Relaxed crystal structures

NaAlTe2 (I-42d), relaxed in r2SCAN+rVV10:
{"group": "I-42d", "cell": {"a": 7.171, "c": 10.252}, "sites": [["Na", "4a", 0, 0, 0], ["Al", "4b", 0, 0, 0.5], ["Te", "8d", 0.3041, 0.25, 0.125]]}
